Relaxed structures: P2/c LuTaO4(010) on I-42d CaGeN2(110)

1 cell of LuTaO4(010) on 1 of CaGeN2(110), with [100] along [1-1-1]; the film is strained by +4.3% and +0.5% in the plane and +0.1% along its normal. The learned potential PET-MAD placed the film on the substrate, for up to three pairs of terminations. DFT then relaxed up to 6 Å on each side of the interface, with the rest of the substrate held and the rest of the film rigid, and the same atoms of each slab alone.

The interface (10 Ca, 10 Ge, 8 Lu, 20 N, 32 O and 8 Ta atoms), relaxed in r2SCAN+rVV10:
88
Lattice="5.2207 0 0 -0.4378 5.2024 0 0 0 53.76" pbc="T T F"
N 4.01 5.138 6.853
Ca 4.879 2.442 6.979
Ge 2.836 0.151 7.489
N 1.862 1.696 7.583
N 1.835 4.334 8.885
Ca 0.129 0.058 9.08
Ge 2.38 2.594 9.142
N 4.177 2.167 9.378
N 1.563 2.141 10.742
Ge 5.001 2.609 11.013
Ca 2.664 0.023 11.065
N 4.42 4.347 11.324
N 4.628 1.745 12.635
Ge 0 0 12.939
Ca 2.391 2.601 12.939
N 1.351 4.758 13.244
N 3.961 4.758 14.557
Ge 2.61 0 14.861
Ca -0.219 2.601 14.861
N 2.018 1.745 15.165
N 1.799 4.346 16.478
Ca 0 0 16.783
Ge 2.391 2.601 16.783
N 4.18 2.157 17.087
N 1.57 2.157 18.4
Ca 2.61 0 18.704
Ge -0.219 2.601 18.704
N 4.409 4.346 19.009
N 4.649 1.761 20.335
Ge 5.215 0.013 20.618
Ca 2.419 2.574 20.613
N 1.338 4.724 20.9
N 3.95 4.767 22.231
Ge 2.163 5.13 22.517
Ca -0.092 2.762 22.589
N 1.996 1.641 22.854
N 1.622 4.207 24.032
Ge 2.523 2.645 24.273
Ca 0.037 0.111 24.443
N 4.228 2.641 24.836
O 1.945 1.8 26.072
O 4.769 4.975 26.637
Lu 3.781 3.067 26.946
Ta 1.348 0.703 27.491
O 2.198 4.441 27.782
O 0.093 2.144 28.213
O 2.59 1.942 28.785
O 0.178 4.918 29.174
Ta 1.385 3.435 29.512
Lu 4.249 0.974 30.027
O 2.729 4.231 30.564
O 0.159 2.725 30.766
O 0.299 0.186 31.691
O 2.884 1.658 31.699
Lu 3.986 3.524 32.389
Ta 1.589 0.919 32.856
O 0.327 2.34 33.476
O 2.401 4.688 33.464
O 2.621 2.087 34.321
O 0.109 4.941 34.309
Ta 1.372 3.52 34.93
Lu 4.204 0.924 35.398
O 0.081 2.788 36.095
O 2.667 4.257 36.086
O 0.299 0.186 37.07
O 2.884 1.658 37.078
Lu 3.986 3.524 37.767
Ta 1.589 0.919 38.234
O 2.401 4.688 38.843
O 0.327 2.34 38.855
O 2.621 2.087 39.7
O 0.109 4.941 39.688
Ta 1.372 3.52 40.309
Lu 4.204 0.924 40.777
O 0.081 2.788 41.474
O 2.667 4.257 41.465
O 0.347 0.119 42.449
O 2.84 1.725 42.457
Lu 3.984 3.525 43.202
Ta 1.59 0.921 43.596
O 0.276 2.224 44.242
O 2.454 4.809 44.238
O 2.69 2.226 45.101
O 0.039 4.81 45.09
Ta 1.366 3.52 45.825
Lu 4.198 0.921 45.942
O 0.298 2.432 46.867
O 2.429 4.62 46.862

The strained slab of P2/c LuTaO4(010) alone (8 Lu, 32 O and 8 Ta atoms), relaxed in r2SCAN+rVV10:
48
Lattice="5.2207 0 0 -0.4378 5.2024 0 0 0 33.6" pbc="T T F"
O 2.65 2.016 6.574
O 0.069 5.021 6.572
Lu 3.972 3.517 7.495
Ta 1.579 0.916 7.601
O 0.251 2.222 8.322
O 2.469 4.811 8.315
O 2.675 2.2 9.179
O 0.051 4.837 9.177
Ta 1.367 3.522 9.815
Lu 4.197 0.923 10.211
O 0.105 2.722 10.95
O 2.631 4.324 10.944
O 0.294 0.186 11.908
O 2.879 1.658 11.916
Lu 3.981 3.524 12.605
Ta 1.584 0.919 13.072
O 0.322 2.34 13.693
O 2.395 4.688 13.681
O 2.616 2.087 14.538
O 0.103 4.941 14.526
Ta 1.366 3.52 15.147
Lu 4.199 0.924 15.615
O 0.076 2.788 16.312
O 2.662 4.257 16.303
O 0.294 0.186 17.287
O 2.879 1.658 17.295
Lu 3.981 3.524 17.984
Ta 1.584 0.919 18.451
O 0.322 2.34 19.072
O 2.395 4.688 19.059
O 2.616 2.087 19.916
O 0.103 4.941 19.905
Ta 1.366 3.52 20.526
Lu 4.199 0.924 20.994
O 0.076 2.788 21.69
O 2.662 4.257 21.682
O 0.342 0.119 22.666
O 2.835 1.725 22.674
Lu 3.979 3.525 23.419
Ta 1.585 0.921 23.812
O 0.271 2.224 24.459
O 2.449 4.809 24.455
O 2.685 2.226 25.317
O 0.034 4.81 25.307
Ta 1.36 3.52 26.042
Lu 4.193 0.921 26.159
O 0.293 2.432 27.084
O 2.423 4.62 27.079
